Relaxed structures: Im-3m Na(110) on P63/mmc Cr2AlC(10-10)

6 cells of Na(110) on 2 of Cr2AlC(10-10), with [1-10] along [1-210]; the film is strained by +0.4% and −4.5% in the plane and +1.0% along its normal. The learned potential PET-MAD placed the film on the substrate, for up to three pairs of terminations. DFT then relaxed up to 6 Å on each side of the interface, with the rest of the substrate held and the rest of the film rigid, and the same atoms of each slab alone.

The interface (Al20C20Cr40Na24), relaxed in r2SCAN+rVV10:
104
Lattice="5.6485 0 0 0 12.6033 0 0 0 35.84" pbc="T T F"
Al 0.001 9.453 6.519
Al 2.826 9.453 6.519
Cr 1.414 7.415 7.41
Cr 4.238 7.415 7.41
Cr 1.412 11.487 7.412
Cr 4.237 11.487 7.412
C 2.824 0.086 7.859
C 5.648 0.086 7.859
C 0.002 6.215 7.856
C 2.826 6.215 7.856
Cr 1.413 1.02 8.807
Cr 4.237 1.02 8.807
Cr 1.414 5.283 8.809
Cr 4.238 5.283 8.809
Al 1.413 9.451 8.874
Al 4.237 9.451 8.874
Al 0 3.152 9.472
Al 2.824 3.152 9.472
Cr 0.001 7.343 9.596
Cr 2.825 7.343 9.596
Cr 0.004 11.563 9.598
Cr 2.828 11.563 9.598
C 1.414 0.038 10.411
C 4.238 0.038 10.411
C 1.413 6.263 10.412
C 4.237 6.263 10.412
Cr 0.001 1.098 11.234
Cr 2.825 1.098 11.234
Cr 0.002 5.206 11.233
Cr 2.826 5.206 11.233
Al 0 9.45 11.248
Al 2.824 9.45 11.248
Al 1.412 3.148 12.011
Al 4.236 3.148 12.011
Cr 1.413 7.364 12.033
Cr 4.238 7.364 12.033
Cr 1.415 11.543 12.031
Cr 4.239 11.543 12.031
C 0 0 12.831
C 2.824 0 12.831
C 0 6.302 12.831
C 2.824 6.302 12.831
Cr 1.413 1.06 13.654
Cr 4.237 1.06 13.654
Cr 1.413 5.242 13.654
Cr 4.237 5.242 13.653
Al 1.414 9.454 13.697
Al 4.238 9.453 13.697
Al 0.001 3.149 14.436
Al 2.826 3.153 14.437
Cr 0.002 7.388 14.443
Cr 2.826 7.387 14.446
Cr 0.002 11.519 14.446
Cr 2.827 11.517 14.444
C 1.413 6.337 15.281
C 4.24 6.337 15.28
C 1.416 12.569 15.28
C 4.238 12.569 15.281
Cr 0.003 1.048 16.067
Cr 2.828 1.057 16.059
Cr 0.003 5.245 16.059
Cr 2.827 5.254 16.066
Al 0.003 9.453 16.252
Al 2.828 9.454 16.252
Al 4.239 3.149 16.811
Al 1.415 3.153 16.811
Cr 1.407 7.306 16.905
Cr 4.249 7.305 16.901
Cr 1.425 11.602 16.902
Cr 4.232 11.602 16.906
C 0.005 6.325 17.84
C 2.829 12.583 17.841
C 2.829 6.367 17.86
C 0.005 12.541 17.861
Cr 1.399 1.146 18.337
Cr 4.261 1.145 18.346
Cr 1.437 5.16 18.344
Cr 4.223 5.159 18.336
Al 2.825 3.088 19.271
Al 0.001 3.217 19.27
Na 2.868 8.499 19.338
Na 0.044 10.41 19.341
Na 0.029 6.987 20.319
Na 2.857 11.922 20.323
Na 0.117 0.906 21.144
Na 2.926 5.4 21.148
Na 1.551 8.541 23.109
Na 4.374 10.424 23.137
Na 3.698 2.213 23.29
Na 0.875 4.128 23.345
Na 4.275 6.563 23.828
Na 1.449 12.403 23.845
Na 4.11 0.025 26.509
Na 1.285 2.126 26.509
Na 4.11 4.227 26.509
Na 1.285 6.327 26.509
Na 4.11 8.428 26.509
Na 1.285 10.528 26.509
Na 1.286 0.029 29.494
Na 4.11 2.13 29.494
Na 1.286 4.231 29.494
Na 4.11 6.331 29.494
Na 1.286 8.432 29.494
Na 4.11 10.532 29.494

The strained slab of Im-3m Na(110) alone (Na24), relaxed in r2SCAN+rVV10:
24
Lattice="5.6485 0 0 0 12.6033 0 0 0 22.4" pbc="T T F"
Na 4.131 0.025 6.786
Na 1.306 2.126 6.77
Na 4.131 4.225 6.782
Na 1.307 6.323 6.778
Na 4.129 8.427 6.787
Na 1.305 10.528 6.772
Na 1.288 0.031 9.687
Na 4.115 2.128 9.697
Na 1.284 4.23 9.695
Na 4.119 6.327 9.698
Na 1.292 8.431 9.69
Na 4.119 10.533 9.702
Na 4.121 0.032 12.645
Na 1.297 2.132 12.645
Na 4.121 4.233 12.645
Na 1.297 6.333 12.645
Na 4.121 8.434 12.645
Na 1.297 10.534 12.645
Na 1.297 0.036 15.63
Na 4.122 2.136 15.63
Na 1.297 4.237 15.63
Na 4.122 6.337 15.63
Na 1.297 8.438 15.63
Na 4.122 10.538 15.63
